Relaxed structures: In0.6875Al0.3125As/In0.5625Al0.4375As on In0.875Al0.125P(110)

Each layer is strained to the substrate's lattice, and an alloy is one quasirandom cell.

Bulk In0.6875Al0.3125As, strained in its (110) plane (5 Al, 16 As and 11 In atoms), relaxed in r2SCAN+rVV10:
32
Lattice="8.2477 0 0 0 11.664 0 0 0 8.5375" pbc="T T T"
In 4.139 5.94 1.046
In 8.234 5.931 1.044
As 2.07 10.069 0.964
As 2.054 4.384 1.068
As 6.195 4.357 1.064
As 6.175 9.979 1.069
In 4.147 11.597 1.052
In 8.223 11.603 1.051
As 4.121 1.385 3.203
In 2.051 2.934 3.24
In 6.195 2.926 3.242
As 8.151 7.368 3.199
In 2.072 8.775 3.238
Al 6.18 8.761 3.234
As 0.001 1.317 3.314
As 4.223 7.304 3.31
As 2.159 4.502 5.335
As 6.087 4.475 5.345
Al 4.139 5.931 5.35
As 6.285 10.093 5.337
In 8.234 5.932 5.355
As 1.965 10.185 5.443
In 4.147 11.595 5.353
Al 8.227 11.596 5.353
As 8.236 1.347 7.357
In 2.05 2.942 7.432
In 6.195 2.94 7.434
As 4.126 7.389 7.355
Al 2.067 8.76 7.436
Al 6.182 8.762 7.439
As 4.131 1.417 7.471
As 0 7.455 7.469

A superlattice of the two layers (24 Al, 64 As and 40 In atoms), relaxed in r2SCAN:
128
Lattice="8.2477 0 0 0 11.664 0 0 0 33.8674" pbc="T T T"
As 6.181 4.236 0.95
In 4.163 0.023 1.013
As 2.063 4.306 0.985
In 8.213 5.844 1.002
In 8.199 0.019 1.105
In 4.155 5.852 1.066
As 6.166 10.029 1.1
As 2.068 10.193 1.077
As 8.149 7.328 3.144
As 4.125 1.402 3.21
In 2.049 2.939 3.221
In 6.196 2.935 3.227
Al 6.186 8.748 3.224
As 4.222 7.287 3.289
In 2.063 8.764 3.252
As 8.243 1.338 3.383
As 2.16 4.509 5.314
As 6.086 4.487 5.329
Al 4.138 5.938 5.347
In 8.235 5.94 5.337
As 6.287 10.069 5.333
In 4.147 11.573 5.336
Al 8.225 11.581 5.381
As 1.962 10.163 5.462
As 8.233 1.345 7.368
As 4.133 1.408 7.45
In 2.052 2.936 7.407
In 6.192 2.942 7.421
As 4.125 7.376 7.367
Al 6.181 8.748 7.439
As 0 7.444 7.464
Al 2.068 8.748 7.455
As 2.073 10.064 9.511
As 6.194 4.338 9.61
As 2.055 4.369 9.59
In 4.14 5.925 9.601
In 8.233 5.916 9.576
As 6.171 9.976 9.593
In 4.147 11.599 9.579
In 8.223 11.594 9.588
As 4.12 1.37 11.745
As 8.15 7.363 11.725
Al 6.179 8.754 11.75
As 0.003 1.299 11.847
In 2.051 2.922 11.763
In 6.195 2.912 11.801
In 2.073 8.768 11.781
As 4.225 7.299 11.868
As 2.161 4.516 13.834
As 6.087 4.477 13.901
Al 4.142 5.933 13.92
In 8.233 5.935 13.887
As 6.283 10.069 13.854
In 4.146 11.572 13.895
Al 8.23 11.58 13.883
As 1.967 10.152 14.005
As 8.237 1.407 15.829
In 2.065 2.973 15.935
Al 6.169 8.717 15.937
As 4.129 1.437 15.987
In 6.181 2.979 16.026
As 4.132 7.287 16.016
As 8.244 7.423 16.025
Al 2.082 8.717 15.999
As 2.071 10.104 18.007
As 6.173 10.067 17.984
In 8.229 11.655 18.03
As 2.154 4.445 18.095
Al 4.135 5.864 18.095
In 8.224 5.874 18.131
In 4.138 11.654 18.126
As 6.08 4.38 18.24
As 8.149 1.553 20.145
Al 6.141 2.945 20.25
In 2.131 8.753 20.23
As 4.237 1.418 20.317
In 2.115 2.952 20.253
As 4.124 7.076 20.25
As 0.003 7.303 20.289
In 6.121 8.752 20.254
In 8.207 0.083 22.322
As 6.085 4.265 22.336
As 2.167 10.341 22.303
Al 4.156 0.075 22.367
Al 4.159 5.78 22.355
In 8.207 5.782 22.373
As 6.069 10.222 22.444
As 2.157 4.387 22.45
As 4.124 1.55 24.334
As 0 1.678 24.409
Al 6.142 2.949 24.417
Al 2.106 2.957 24.424
As 4.242 7.174 24.409
As 8.146 7.379 24.416
In 2.124 8.739 24.376
Al 6.136 8.739 24.41
As 2.167 4.373 26.423
As 6.168 10.107 26.433
In 4.154 0.07 26.493
In 8.205 0.068 26.481
As 6.072 4.263 26.514
Al 4.156 5.789 26.475
In 8.21 5.794 26.489
As 2.067 10.222 26.51
As 8.147 1.578 28.617
In 2.117 2.963 28.649
Al 6.143 2.952 28.618
As 4.129 7.05 28.604
As 0.005 7.257 28.64
In 2.129 8.733 28.637
As 4.243 1.438 28.718
In 6.13 8.736 28.674
As 6.087 4.269 30.702
Al 4.157 5.779 30.723
As 2.167 10.345 30.695
Al 4.16 0.072 30.752
In 8.211 0.078 30.759
In 8.211 5.782 30.763
As 2.158 4.379 30.866
As 6.078 10.224 30.86
As 4.128 1.527 32.732
As 4.239 7.257 32.698
Al 2.094 2.926 32.834
Al 6.156 2.916 32.761
As 8.147 7.403 32.788
In 2.111 8.768 32.771
Al 6.147 8.771 32.846
As 8.244 1.623 32.875
